Relaxed surfaces of NbAsO4 (P21/c)

Miller indices refer to the conventional cell with roughly a = 12.3 Å, b = 4.9 Å, c = 5.6 Å, beta = 90.5°. A slab's termination, or an adsorbate's site, needn't be the most stable one. Unless it was free, the lattice is the bulk crystal's, which may come from another functional.

A (100) slab (4 As, 4 Nb and 16 O atoms), relaxed in r2SCAN+rVV10:
24
Lattice="4.8411 0 0 0 5.4631 0 0 0 25.3237" pbc="T T F"
O 3.411 2.12 7.383
O 3.851 4.852 7.383
As 4.42 0.868 8.209
As 2.842 3.599 8.209
O 3.342 0.686 9.638
O 3.92 3.418 9.638
O 1.39 2.394 10.791
O 1.03 5.125 10.791
Nb 2.463 0.988 11.272
Nb 4.799 3.719 11.272
O 3.928 1.963 12.163
O 3.334 4.694 12.163
O 1.507 0.86 13.161
O 0.914 3.592 13.161
Nb 0.043 1.835 14.051
Nb 2.378 4.567 14.051
O 3.811 0.429 14.533
O 3.451 3.161 14.533
O 0.921 2.137 15.685
O 1.499 4.869 15.685
As 2 1.955 17.114
As 0.421 4.687 17.114
O 0.99 0.703 17.941
O 1.43 3.434 17.941
